Relaxed structures from a DFT study of the aqueous oxidation of the Si-Si bond of SiH(SiH3)(OH)-SiH3 (a cluster model of silicon) by peracetic acid; 3 further explicit waters, multistep oxidation

They can include metastable forms and fragments. Learned potentials proposed many of the starting structures.

The reactants' complex (2 C, 18 H, 7 O and 3 Si atoms, singlet), relaxed in B3LYP-D4 in a continuum of water:
30
pbc="F F F"
O -0.525 1.081 0.154
Si -1.741 0.526 1.147
Si -0.897 -0.376 3.15
Si -2.999 -1.066 -0.042
O -0.24 -0.732 -3.357
O -0.074 -1.389 -2.098
C 1.083 -1.08 -1.474
C 1.229 -1.855 -0.203
O 1.884 -0.282 -1.922
O 3.686 0.77 -0.077
O -0.949 1.612 -2.461
O 1.671 2.003 1.286
H 0.307 1.462 0.565
H -2.655 1.65 1.51
H -0.163 0.648 3.941
H 0.023 -1.512 2.884
H -2.035 -0.874 3.97
H -2.299 -2.374 -0.118
H -4.29 -1.271 0.669
H -3.292 -0.599 -1.422
H -0.565 0.19 -3.074
H 2.034 -2.593 -0.348
H 0.303 -2.373 0.073
H 1.533 -1.165 0.596
H 4.306 1.365 -0.525
H 3.149 0.369 -0.796
H -1.896 1.801 -2.554
H -0.804 1.481 -1.488
H 2.451 1.621 0.807
H 1.764 2.964 1.205

The products' complex (2 C, 18 H, 7 O and 3 Si atoms, singlet), relaxed in B3LYP-D4 in a continuum of water:
30
pbc="F F F"
O -1.199 0.165 -1.202
Si 0.169 0.816 -1.855
Si 1.741 -0.835 -2.409
Si 0.995 3.443 -0.381
O 0.87 1.827 -0.739
O 0.778 -2.264 1.377
C -0.161 -2.822 0.648
C -0.079 -4.319 0.587
O -1.027 -2.176 0.051
O 0.834 0.279 1.708
O -2.768 1.828 0.39
O -1.488 1.231 2.732
H -1.114 -0.661 -0.654
H -0.279 1.651 -2.994
H 2.191 -1.542 -1.183
H 2.92 -0.203 -3.059
H 1.148 -1.823 -3.347
H 0.585 3.635 1.028
H 0.109 4.214 -1.286
H 2.402 3.868 -0.562
H -1.981 1.518 1.922
H 0.051 -4.736 1.596
H 0.812 -4.593 -0.002
H -0.973 -4.736 0.109
H 0.962 0.802 0.895
H 0.722 -1.24 1.427
H -2.251 1.265 -0.231
H -1.344 2.041 3.243
H -0.007 0.631 2.105
H -2.617 2.737 0.087

An intermediate (2 C, 18 H, 7 O and 3 Si atoms, singlet), relaxed in B3LYP-D4 in a continuum of water:
30
pbc="F F F"
O 2.068 0.493 -0.25
Si 1.259 0.765 1.258
Si 1.156 -1.023 2.785
Si 0.082 2.737 1.844
O -0.34 0.314 0.39
O -0.263 -0.991 -0.275
C -1.424 -1.652 -0.331
C -2.61 -1.113 0.395
O -1.41 -2.677 -1.007
O 1.133 0.257 -2.599
O -1.055 1.473 -1.98
O 0.565 -2.233 -2.994
H 3.014 0.698 -0.215
H 2.555 1.356 1.874
H -0.112 -1.807 2.794
H 2.261 -2.001 2.555
H 1.352 -0.498 4.169
H 0.382 3.016 3.28
H -1.4 2.783 1.69
H 0.627 3.892 1.069
H 0.898 -0.725 -2.774
H -3.439 -1.823 0.308
H -2.356 -0.933 1.45
H -2.895 -0.143 -0.041
H 0.253 0.767 -2.496
H 1.555 0.314 -1.655
H -0.914 1.226 -1.032
H -0.999 2.44 -2.009
H 0.174 -2.41 -3.864
H -0.117 -2.502 -2.338
